Relaxed structures: Fm-3m SrF2(110) on F-43m BeTe(110)

1 cell of SrF2(110) on 1 of BeTe(110), with [1-10] along [1-10]; the film is strained by −2.2% and −2.2% in the plane and +2.0% along its normal. The learned potential PET-MAD placed the film on the substrate, for up to three pairs of terminations. DFT then relaxed up to 6 Å on each side of the interface, with the rest of the substrate held and the rest of the film rigid, and the same atoms of each slab alone.

The interface (10 Be, 18 F, 9 Sr and 10 Te atoms), relaxed in r2SCAN+rVV10:
47
Lattice="3.9915 0 0 0 5.6448 0 0 0 50.4" pbc="T T F"
Te 0.005 1.301 6.601
Be 2.001 2.413 7.242
Be 0.002 0.013 8.682
Te 1.998 4.237 8.765
Te 0.002 1.399 10.729
Be 1.998 2.812 10.755
Be 0 0 12.725
Te 1.996 4.234 12.725
Te 0 1.411 14.721
Be 1.996 2.822 14.721
Be 0 0 16.717
Te 1.996 4.234 16.717
Te 0 1.411 18.713
Be 1.996 2.822 18.713
Te 1.994 4.235 20.697
Be 3.989 5.644 20.712
Te 3.988 1.402 22.723
Be 1.992 2.814 22.668
Te 1.994 4.179 24.682
Be 3.99 5.555 24.715
F 3.989 0.661 26.082
Sr 1.993 1.869 26.975
F 3.989 2.964 27.496
F 1.992 0.385 28.979
Sr 3.988 4.546 29.209
F 1.992 3.191 29.297
F 3.988 0.314 31.229
Sr 1.992 1.746 31.234
F 3.988 3.178 31.281
F 1.991 0.35 33.324
F 1.991 3.128 33.325
Sr 3.987 4.561 33.324
F 3.987 0.305 35.407
Sr 1.991 1.739 35.407
F 3.987 3.172 35.407
F 1.991 0.35 37.489
F 1.991 3.128 37.489
Sr 3.987 4.561 37.489
F 3.987 0.3 39.582
Sr 1.991 1.739 39.551
F 3.987 3.175 39.581
F 1.992 0.35 41.631
F 1.992 3.127 41.631
Sr 3.986 4.561 41.711
Sr 1.992 1.737 43.592
F 3.989 0.372 43.73
F 3.989 3.1 43.723

The strained slab of Fm-3m SrF2(110) alone (18 F and 9 Sr atoms), relaxed in r2SCAN+rVV10:
27
Lattice="3.9915 0 0 0 5.6448 0 0 0 30.24" pbc="T T F"
F 3.986 0.353 6.796
F 3.986 3.08 6.807
Sr 1.989 1.717 6.937
Sr 3.984 4.542 8.817
F 1.989 0.329 8.898
F 1.989 3.107 8.899
F 3.984 0.281 10.946
F 3.984 3.159 10.948
Sr 1.987 1.721 10.976
F 1.988 0.334 13.039
F 1.988 3.112 13.039
Sr 3.984 4.545 13.039
F 3.984 0.289 15.121
Sr 1.988 1.723 15.121
F 3.984 3.156 15.121
F 1.988 0.334 17.203
F 1.988 3.112 17.204
Sr 3.984 4.545 17.203
F 3.984 0.284 19.296
Sr 1.988 1.722 19.265
F 3.984 3.159 19.296
F 1.989 0.334 21.345
F 1.989 3.111 21.345
Sr 3.983 4.545 21.425
Sr 1.989 1.721 23.306
F 3.986 0.356 23.444
F 3.986 3.084 23.437
